Relaxed structures: C2/c Ta2O5(110) on I-42d CuInSe2(101)

2 cells of Ta2O5(110) on 2 of CuInSe2(101), with [1-10] along [11-1]; the film is strained by +4.1% and −1.7% in the plane and −0.5% along its normal. The learned potential PET-MAD placed the film on the substrate, for up to three pairs of terminations. DFT then relaxed up to 6 Å on each side of the interface, with the rest of the substrate held and the rest of the film rigid, and the same atoms of each slab alone.

The interface (20 Cu, 20 In, 80 O, 40 Se and 32 Ta atoms), relaxed in r2SCAN+rVV10:
192
Lattice="-2.893 6.4874 0 -8.6791 -6.4874 0 0 0 57.6" pbc="T T F"
Se -7.071 -4.429 6.94
Se -4.178 2.059 6.94
Cu -8.678 -5.808 7.714
Cu -5.785 0.68 7.714
Cu -8.384 -3.112 8.309
Cu -5.491 3.376 8.309
Se -7.375 -0.758 8.488
Se -1.589 -0.758 8.488
In -8.797 1.386 9.132
In -3.01 1.387 9.132
Se -10.034 -3.203 9.947
Se -7.141 3.284 9.947
In -5.808 -1.179 10.536
In -2.915 5.309 10.536
Se -10.117 0.802 11.338
Se -4.331 0.802 11.338
Cu -8.679 -3.834 11.83
Cu -5.786 2.654 11.83
Se -7.407 -1.889 12.478
Se -4.514 4.598 12.478
Cu -8.679 0.055 13.125
Cu -2.893 0.055 13.125
Se -7.233 1.921 13.616
Se -1.446 1.921 13.616
In -5.786 -2.544 14.42
In -2.893 3.944 14.42
Se -9.951 -0.599 15.067
Se -4.165 -0.599 15.067
In -8.679 -5.142 15.714
In -5.786 1.345 15.714
Se -7.233 -3.12 16.518
Se -4.34 3.367 16.518
Cu -8.679 -1.253 17.009
Cu -2.893 -1.253 17.009
Se -7.407 0.691 17.656
Se -1.621 0.691 17.656
Cu -5.786 -3.852 18.304
Cu -2.893 2.635 18.304
Se -10.126 -1.986 18.795
Se -4.34 -1.986 18.795
In -8.679 -6.451 19.598
In -5.786 0.037 19.598
Se -7.058 -4.506 20.246
Se -4.165 1.981 20.246
In -8.679 -2.562 20.893
In -5.786 3.925 20.893
Se -7.233 -0.54 21.697
Se -1.446 -0.54 21.697
Cu -8.679 1.327 22.188
Cu -2.893 1.327 22.188
Se -4.514 -3.216 22.835
Se -1.621 3.271 22.835
Cu -5.786 -1.272 23.483
Cu -2.893 5.216 23.483
Se -10.126 0.595 23.974
Se -4.34 0.595 23.974
In -8.679 -3.87 24.777
In -5.786 2.617 24.777
Se -7.058 -1.926 25.425
Se -4.165 4.561 25.425
In -8.679 0.018 26.072
In -2.893 0.018 26.072
Se -7.215 2.028 26.882
Se -1.478 2.057 26.881
Cu -5.721 -2.557 27.314
Cu -2.986 3.887 27.431
Se -10.299 -0.694 28.04
Se -4.477 -0.615 27.974
Cu -8.389 -5.085 28.296
Cu -5.885 1.218 28.714
Se -7.246 -3.196 29.052
Se -4.366 3.058 29.247
In -2.789 -1.256 29.866
In -8.719 -1.253 30.077
Se -7.014 0.621 30.723
In -5.512 -3.763 30.883
Se -1.359 0.458 31.205
In -2.897 2.539 31.354
Se -4.543 -1.499 31.689
Se -10.051 -2.095 32.112
O -6.876 -3.916 32.436
O -3.674 1.797 33.332
O -7.928 -1.008 33.596
Ta -2.717 -0.299 33.582
O -4.561 4.656 33.594
Ta -7.537 -2.896 33.771
O -10.567 0.071 34.436
O -6.321 2.992 34.515
O -4.113 -0.858 34.577
O -8.675 -3.977 34.684
Ta -4.37 2.967 34.708
O -6.092 -2.795 34.966
O -1.738 0.529 34.951
Ta -8.765 -0.159 35.076
O -7.093 0.516 35.618
O -2.744 3.559 35.557
Ta -8.767 -5.616 35.822
Ta -4.376 -2.473 35.815
O -4.663 1.672 36.097
O -8.981 -1.617 36.152
O -9.657 1.18 36.414
O -5.324 4.379 36.399
O -5.11 -0.988 37.034
O -3.018 5.788 36.994
O -9.478 -4.233 37.132
Ta -10.374 -2.61 37.144
Ta -5.915 0.677 37.127
O -7.362 2.575 37.087
O -7.018 -2.942 38.066
O -2.684 0.306 38.063
Ta -9.005 1.875 38.136
Ta -4.694 5.1 38.08
O -7.604 0.079 38.199
O -3.289 3.335 38.198
O -9.633 -1.744 38.861
O -5.293 1.5 38.861
O -10.182 0.857 39.129
O -5.842 4.101 39.129
Ta -7.569 -1.589 39.3
Ta -3.23 1.655 39.3
O -7.896 2.324 39.631
O -3.556 5.568 39.631
O -5.935 -1.249 40.079
O -1.596 1.995 40.079
Ta -10.604 -0.584 40.414
Ta -6.264 2.659 40.414
O -7.989 -3.027 40.587
O -3.65 0.217 40.587
O -8.54 -0.427 40.852
O -4.201 2.817 40.852
O -10.559 -2.25 41.504
O -6.219 0.993 41.504
O -8.304 -5.7 41.637
Ta -9.174 -3.987 41.63
O -3.965 -2.456 41.637
Ta -4.835 -0.743 41.63
Ta -7.906 0.345 42.565
O -8.772 2.062 42.557
Ta -3.567 3.589 42.565
O -4.432 5.305 42.557
O -6.521 -1.387 42.691
O -2.181 1.856 42.691
O -8.539 -3.212 43.343
O -4.199 0.032 43.343
O -9.087 -0.61 43.611
O -4.748 2.634 43.611
Ta -6.475 -3.056 43.782
Ta -2.136 0.187 43.782
O -6.802 0.857 44.113
O -2.462 4.1 44.113
O -4.841 -2.717 44.561
O -0.501 0.527 44.561
Ta -9.51 -2.052 44.896
Ta -5.17 1.191 44.896
O -6.895 -4.494 45.07
O -2.555 -1.251 45.07
O -7.446 -1.894 45.334
O -3.106 1.349 45.334
O -9.471 -3.726 46.026
O -5.132 -0.482 46.026
Ta -8.084 -5.468 46.068
Ta -3.744 -2.224 46.068
O -10.114 -0.683 46.074
O -5.774 2.561 46.074
O -5.418 -2.917 47.11
Ta -6.784 -1.127 47.125
O -1.079 0.327 47.11
O -7.701 0.483 47.09
Ta -2.445 2.117 47.125
O -3.361 3.727 47.09
O -7.406 -4.843 47.817
O -3.067 -1.599 47.817
O -7.955 -2.174 48.182
O -3.615 1.069 48.182
Ta -8.376 2.034 48.25
Ta -4.036 5.277 48.25
O -10.821 -1.001 48.735
O -5.572 -0.781 48.673
O -6.482 2.243 48.735
O -1.232 2.463 48.673
Ta -8.306 -3.561 49.522
Ta -3.966 -0.318 49.522
O -8.357 0.424 49.588
O -4.018 3.668 49.588
O -6.307 -3.536 49.67
O -1.968 -0.293 49.67
Ta -9.83 -0.425 50.141
Ta -5.491 2.819 50.141
O -7.973 -5.382 50.595
O -3.633 -2.138 50.595
O -9.072 -2.188 50.696
O -4.732 1.055 50.696

The strained slab of C2/c Ta2O5(110) alone (80 O and 32 Ta atoms), relaxed in r2SCAN+rVV10:
112
Lattice="-2.893 6.4874 0 -8.6791 -6.4874 0 0 0 30.24" pbc="T T F"
O -7.99 -1.457 6.522
O -3.65 1.787 6.522
O -9.077 1.713 6.617
O -4.738 4.957 6.617
Ta -7.207 -3.231 7.055
Ta -2.868 0.013 7.054
O -10.76 -0.104 7.534
O -6.421 3.141 7.534
O -8.675 -4.066 7.637
O -4.335 -0.823 7.637
Ta -8.755 -0.099 7.69
Ta -4.416 3.145 7.69
O -6.23 -2.662 8.471
O -1.89 0.581 8.471
O -7.157 0.362 8.561
O -2.817 3.605 8.561
Ta -8.678 -5.679 8.972
Ta -4.339 -2.435 8.972
O -9.126 -1.477 9.036
O -4.787 1.767 9.036
O -9.654 1.187 9.403
O -5.314 4.431 9.403
O -9.364 -4.139 10.132
Ta -10.287 -2.526 10.107
O -5.025 -0.896 10.132
Ta -5.947 0.717 10.107
O -7.303 2.513 10.111
O -2.964 5.757 10.111
O -6.955 -2.963 11.128
O -2.616 0.281 11.128
Ta -8.979 1.822 11.146
Ta -4.639 5.066 11.146
O -7.598 0.075 11.198
O -3.259 3.319 11.197
O -9.614 -1.757 11.883
O -5.274 1.487 11.883
O -10.162 0.845 12.151
O -5.823 4.089 12.151
Ta -7.55 -1.601 12.322
Ta -3.211 1.642 12.322
O -7.876 2.312 12.653
O -3.537 5.555 12.653
O -5.916 -1.262 13.101
O -1.576 1.982 13.101
Ta -10.585 -0.597 13.437
Ta -6.245 2.647 13.437
O -7.97 -3.039 13.61
O -3.63 0.204 13.61
O -8.521 -0.439 13.875
O -4.181 2.804 13.875
O -10.539 -2.263 14.527
O -6.2 0.981 14.527
O -8.285 -5.712 14.66
Ta -9.155 -3.999 14.653
O -3.945 -2.469 14.66
Ta -4.815 -0.756 14.653
Ta -7.887 0.333 15.588
O -8.753 2.049 15.579
Ta -3.548 3.577 15.588
O -4.413 5.293 15.579
O -6.502 -1.4 15.713
O -2.162 1.844 15.713
O -8.519 -3.224 16.365
O -4.18 0.019 16.365
O -9.068 -0.623 16.634
O -4.729 2.621 16.634
Ta -6.456 -3.069 16.804
Ta -2.116 0.175 16.804
O -6.782 0.844 17.135
O -2.443 4.088 17.135
O -4.822 -2.729 17.584
O -0.482 0.514 17.584
Ta -9.49 -2.065 17.919
Ta -5.151 1.179 17.919
O -6.876 -4.507 18.092
O -2.536 -1.263 18.092
O -7.427 -1.907 18.357
O -3.087 1.337 18.357
O -9.452 -3.738 19.049
O -5.113 -0.495 19.049
Ta -8.064 -5.481 19.091
Ta -3.725 -2.237 19.091
O -10.095 -0.695 19.097
O -5.755 2.549 19.097
O -5.399 -2.929 20.132
Ta -6.765 -1.139 20.147
O -1.059 0.314 20.132
O -7.682 0.47 20.113
Ta -2.425 2.104 20.147
O -3.342 3.714 20.113
O -7.387 -4.856 20.84
O -3.047 -1.612 20.84
O -7.936 -2.187 21.205
O -3.596 1.057 21.205
Ta -8.356 2.021 21.273
Ta -4.017 5.265 21.273
O -5.552 -0.793 21.696
O -1.213 2.45 21.696
O -10.802 -1.014 21.758
O -6.463 2.23 21.758
Ta -8.286 -3.574 22.544
Ta -3.947 -0.33 22.544
O -8.338 0.411 22.61
O -3.998 3.655 22.61
O -6.288 -3.549 22.693
O -1.948 -0.305 22.693
Ta -9.811 -0.438 23.164
Ta -5.472 2.806 23.164
O -7.953 -5.395 23.618
O -3.614 -2.151 23.618
O -9.052 -2.201 23.718
O -4.713 1.043 23.718

The interface (20 Cu, 20 In, 80 O, 40 Se and 32 Ta atoms), relaxed in r2SCAN+rVV10:
192
Lattice="-2.893 6.4874 0 -8.6791 -6.4874 0 0 0 57.6" pbc="T T F"
Se -7.294 -0.687 7.152
Se -1.508 -0.687 7.152
Se -9.864 -3.128 8.32
Se -6.971 3.359 8.32
In -8.242 1.174 8.528
In -2.456 1.174 8.528
In -5.763 -1.331 9.095
In -2.87 5.156 9.095
Se -10.252 0.78 10.055
Se -4.465 0.78 10.055
Cu -8.823 -3.772 10.377
Cu -5.93 2.715 10.377
Se -7.387 -1.92 11.09
Se -4.494 4.567 11.09
Cu -8.661 0.029 11.719
Cu -2.875 0.029 11.719
Se -7.245 1.921 12.246
Se -1.458 1.921 12.246
In -5.786 -2.544 13.041
In -2.893 3.944 13.041
Se -9.951 -0.599 13.688
Se -4.165 -0.599 13.688
In -8.679 -5.142 14.336
In -5.786 1.345 14.336
Se -7.233 -3.12 15.139
Se -4.34 3.367 15.139
Cu -8.679 -1.253 15.63
Cu -2.893 -1.253 15.63
Se -7.407 0.691 16.278
Se -1.621 0.691 16.278
Cu -5.786 -3.852 16.925
Cu -2.893 2.635 16.925
Se -10.126 -1.986 17.416
Se -4.34 -1.986 17.416
In -8.679 -6.451 18.22
In -5.786 0.037 18.22
Se -7.058 -4.506 18.867
Se -4.165 1.981 18.867
In -8.679 -2.562 19.514
In -5.786 3.925 19.514
Se -7.233 -0.54 20.318
Se -1.446 -0.54 20.318
Cu -8.679 1.327 20.809
Cu -2.893 1.327 20.809
Se -4.514 -3.216 21.456
Se -1.621 3.271 21.456
Cu -5.786 -1.272 22.104
Cu -2.893 5.216 22.104
Se -10.126 0.595 22.595
Se -4.34 0.595 22.595
In -8.679 -3.87 23.398
In -5.786 2.617 23.398
Se -7.058 -1.926 24.046
Se -4.165 4.561 24.046
In -8.679 0.018 24.693
In -2.893 0.018 24.693
Se -7.233 2.041 25.497
Se -1.446 2.041 25.497
Cu -5.786 -2.58 25.988
Cu -2.893 3.907 25.988
Se -10.3 -0.636 26.635
Se -4.514 -0.636 26.635
Cu -8.731 -5.233 27.306
Cu -5.817 1.279 27.306
Se -7.258 -3.359 27.676
Se -4.427 3.202 27.735
In -8.622 -1.311 28.508
In -2.899 -1.219 28.635
Se -7.008 0.565 29.293
Se -1.252 0.693 29.308
In -5.818 -3.974 29.738
In -3.024 2.609 29.835
Se -10.298 -1.722 30.435
Se -4.266 -2.127 30.765
Cu -5.553 -0.142 31.047
Cu -8.65 -6.338 31.322
Se -7.254 -4.345 31.81
Cu -9.187 -3.172 31.857
Se -3.965 1.409 31.856
Cu -5.33 2.846 32.963
O -6.469 -0.49 33.184
O -1.874 3.048 33.317
O -3.092 5.956 33.252
O -7.279 2.586 33.408
Ta -5.54 -2.296 33.467
Ta -1.21 1.117 33.576
O -4.786 4.217 34.23
O -9.069 0.87 34.319
O -2.563 0.313 34.426
O -6.841 -2.98 34.463
Ta -7.117 0.819 34.458
Ta -2.779 4.276 34.5
O -4.462 -1.568 34.779
O -8.798 -4.837 34.945
O -9.84 -1.768 35.346
O -5.487 1.363 35.3
Ta -7.021 -4.625 35.716
Ta -2.775 -1.304 35.679
O -7.431 -0.495 35.849
O -3.165 2.838 35.769
O -3.686 5.489 36.112
O -7.99 2.206 36.159
Ta -4.345 1.797 36.826
O -5.702 3.606 36.795
O -7.781 -3.151 36.892
Ta -8.647 -1.504 36.878
O -3.462 0.135 36.859
O -10.024 0.337 36.861
O -5.343 -1.886 37.828
O -1.017 1.344 37.833
O -10.326 -2.108 37.947
O -5.974 1.153 37.944
Ta -7.363 2.893 37.87
Ta -3.026 6.139 37.866
O -7.995 -0.69 38.612
O -3.655 2.554 38.612
O -8.543 1.912 38.88
O -4.204 5.155 38.88
Ta -5.931 -0.534 39.051
Ta -1.592 2.709 39.051
O -10.597 0.135 39.382
O -6.258 3.379 39.382
O -8.636 -3.438 39.83
O -4.297 -0.195 39.83
Ta -8.966 0.47 40.165
Ta -4.626 3.713 40.165
O -6.351 -1.972 40.339
O -2.011 1.271 40.339
O -6.902 0.628 40.603
O -2.562 3.871 40.603
O -8.92 -1.196 41.255
O -4.581 2.047 41.255
O -6.666 -4.645 41.388
Ta -7.536 -2.932 41.381
O -2.326 -1.402 41.388
Ta -3.196 0.311 41.381
Ta -10.608 -1.844 42.316
O -11.473 -0.128 42.308
Ta -6.268 1.4 42.316
O -7.134 3.116 42.308
O -9.222 -3.577 42.442
O -4.883 -0.333 42.442
O -6.9 -2.157 43.094
O -2.561 1.086 43.094
O -7.449 0.444 43.362
O -3.11 3.688 43.362
Ta -9.177 -5.246 43.533
Ta -4.837 -2.002 43.533
O -9.503 -1.333 43.864
O -5.163 1.911 43.864
O -7.542 -4.906 44.312
O -3.203 -1.662 44.312
Ta -7.871 -0.998 44.647
Ta -3.532 2.246 44.647
O -5.257 -3.44 44.821
O -0.917 -0.196 44.821
O -5.808 -0.84 45.085
O -1.468 2.404 45.085
Ta -6.445 -4.414 45.82
O -7.833 -2.671 45.777
Ta -2.106 -1.17 45.82
O -8.476 0.372 45.825
O -3.494 0.572 45.777
O -4.136 3.615 45.825
O -10.402 -1.706 46.841
O -6.063 1.537 46.841
O -8.119 -5.106 46.861
Ta -9.485 -3.316 46.876
O -3.78 -1.863 46.861
Ta -5.146 -0.072 46.876
O -5.768 -3.789 47.569
O -1.428 -0.545 47.569
O -6.316 -1.12 47.933
O -1.977 2.124 47.933
Ta -11.077 -0.156 48.001
Ta -6.737 3.088 48.001
O -8.273 -2.97 48.424
O -3.933 0.274 48.424
O -9.183 0.053 48.486
O -4.844 3.297 48.486
Ta -6.667 -2.507 49.273
Ta -2.328 0.737 49.273
O -6.719 1.478 49.339
O -2.379 4.722 49.339
O -9.008 -5.726 49.422
O -4.669 -2.482 49.422
Ta -8.192 0.629 49.892
Ta -3.853 3.873 49.892
O -6.334 -4.328 50.346
O -1.995 -1.084 50.346
O -7.433 -1.134 50.447
O -3.094 2.11 50.447
